Relaxed structures from a DFT study of an O vacancy holding one H in amorphous In-Ga oxide (In:Ga = 2:1)

They can include metastable forms and reference structures, such as a clean host or a free molecule. Learned potentials proposed many of the starting structures, and made any amorphous part.

A periodic cell (Ga24HIn48O107, charge +1), relaxed in HSE06:
180
Lattice="13.2038 0 0 0 13.2038 0 0 0 13.2038" pbc="T T T"
In 2.357 1.459 0.085
In 4.011 5.519 0.071
O 0.232 5.599 0.118
O 8.316 7.498 0.116
In 7.388 5.589 0.187
In 7.243 9.193 0.155
O 11.923 0.48 0.296
In 5.392 2.46 0.382
O 8.842 0.772 0.547
O 10.399 5.815 0.603
Ga 4.701 10.9 0.604
Ga 12.229 2.225 0.699
O 2.911 10.379 0.695
O 5.69 4.421 0.804
In 12.466 10.217 0.796
O 8.362 3.871 0.927
In 10.239 7.799 0.852
Ga 1.96 11.923 1.126
O 3.403 2.876 1.201
O 12.17 8.246 1.246
In 10.329 12.623 1.21
Ga 2.847 8.637 1.311
O 6.089 1.001 1.674
O 2.876 0.15 1.768
In 0.036 6.557 1.873
O 6.622 6.518 2.047
In 10.035 4.364 2.05
O 3.752 5.391 2.149
O 0.588 11.238 2.096
O 10.989 10.863 2.163
O 7.304 9.325 2.293
O 11.827 2.881 2.421
O 5.06 11.193 2.394
O 1.435 8.097 2.468
O 8.56 12.278 2.481
In 7.941 1.019 2.689
Ga 2.725 3.752 2.663
Ga 5.572 5.166 2.722
O 4.078 8.4 2.671
O 11.742 5.516 2.932
O 9.613 8.201 2.869
In 4.63 13.15 2.904
Ga 7.909 7.401 3.013
In 9.083 10.352 2.957
O 1.429 5.242 3.129
O 11.092 0.153 3.238
O 1.335 2.563 3.231
O 9.268 2.502 3.335
O 8.876 5.691 3.449
In 2.985 6.818 3.581
In 12.608 12.071 3.574
O 6.631 3.98 3.659
In 5.562 9.542 3.67
Ga 10.931 1.858 3.754
In 13.086 3.987 3.915
O 6.28 0.582 4.245
O 3.83 3.158 4.155
In 0.8 9.115 4.253
O 4.68 5.845 4.433
Ga 2.034 1.408 4.509
In 10.667 6.472 4.519
O 3.389 0.129 4.595
O 7.016 7.994 4.579
O 0.63 0.044 4.843
In 5.79 2.513 4.839
Ga 8.064 4.546 4.848
O 12.516 10.441 4.758
O 12.295 7.881 4.991
O 9.678 10.437 4.964
O 6.682 10.892 5.015
O 2.313 10.236 5.145
O 11.901 2.386 5.247
O 1.927 7.56 5.231
O 12.257 5.167 5.436
Ga 5.675 6.882 5.636
O 4.769 8.529 5.572
Ga 11.179 9.309 5.553
Ga 6.871 12.63 5.621
O 8.554 0.266 5.836
O 7.626 2.924 5.837
O 9.632 5.014 5.771
H 1.859 2.153 5.882
In 3.582 4.383 5.854
In 7.918 9.41 5.922
O 9.753 7.947 5.979
O 7.109 5.721 6.109
O 1.617 4.632 6.227
In 2.474 12.092 6.171
In 0.446 6.454 6.269
Ga 3.18 9.039 6.354
In 9.945 12.048 6.417
In 12.845 0.85 6.529
O 4.914 2.877 6.762
In 11.117 3.932 6.807
O 4.667 5.788 7.018
Ga 8.418 1.814 7.135
O 11.196 10.254 7.175
O 6.038 13.134 7.221
O 8.433 10.989 7.343
In 8.817 6.542 7.373
O 3.389 10.613 7.432
O 3.096 0.487 7.481
O 0.787 12.37 7.521
O 10.167 2.278 7.611
O 11.346 12.993 7.631
Ga 4.73 1.19 7.677
In 6.209 4.463 7.79
O 2.74 7.938 7.791
O 7.684 8.413 7.769
Ga 1.106 3.77 7.87
O 0.535 2.015 7.959
O 12.708 4.608 8.036
O 13.184 7.329 8.062
O 10.142 5.14 8.317
O 7.501 3.019 8.502
In 9.686 9.565 8.507
O 8.389 0.534 8.64
In 12.553 11.273 8.581
O 2.588 4.335 8.776
In 3.7 6.272 8.818
O 7.48 5.779 8.873
In 7.248 11.92 8.852
In 1.626 0.461 9.037
Ga 1.361 8.156 8.993
O 5.762 10.418 9.124
Ga 3.938 10.665 9.146
In 11.803 6.11 9.227
O 10.136 7.684 9.164
In 10.403 1.135 9.375
Ga 6.774 8.837 9.384
O 4.951 1.69 9.475
O 0.626 9.747 9.523
O 5.083 4.818 9.691
O 5.252 7.633 9.686
In 8.852 4.442 9.829
O 8.281 10.301 9.92
O 11.139 10.36 9.885
O 3.161 12.28 9.94
In 7.156 1.706 10.069
In 3.609 3.306 10.345
O 2.357 7.118 10.252
O 0.11 12.372 10.353
O 1.866 1.986 10.454
Ga 6.364 6.137 10.517
O 9.171 2.522 10.605
O 3.249 9.812 10.631
O 6.622 12.904 10.64
O 12.075 1.507 10.679
O 7.588 7.79 10.738
O 13.024 4.4 10.855
O 10.198 5.755 10.946
O 12.747 7.042 10.858
Ga 9.391 7.455 10.91
O 10.191 12.899 10.871
In 4.576 0.09 11.038
In 12.295 9.023 11.014
Ga 0.244 2.635 11.082
In 1.625 11.08 11.19
O 7.495 4.897 11.422
In 9.668 10.908 11.401
In 4.151 8.185 11.518
In 1.258 5.898 11.553
Ga 11.929 13.029 11.642
O 2.894 4.624 11.829
O 4.058 1.83 12.047
O 10.335 8.705 11.978
O 6.916 1.84 12.197
O 5.442 6.581 12.17
In 11.63 5.095 12.339
O 0.454 9.807 12.361
In 8.959 2.577 12.67
O 11.287 11.412 12.688
O 1.775 12.654 12.655
In 7.189 12.928 12.846
O 5.305 9.441 12.893
O 8.162 11.039 12.903
O 5.143 12.401 12.887
O 0.584 2.468 12.96
O 10.944 3.236 13.077
O 2.918 7.429 13.133
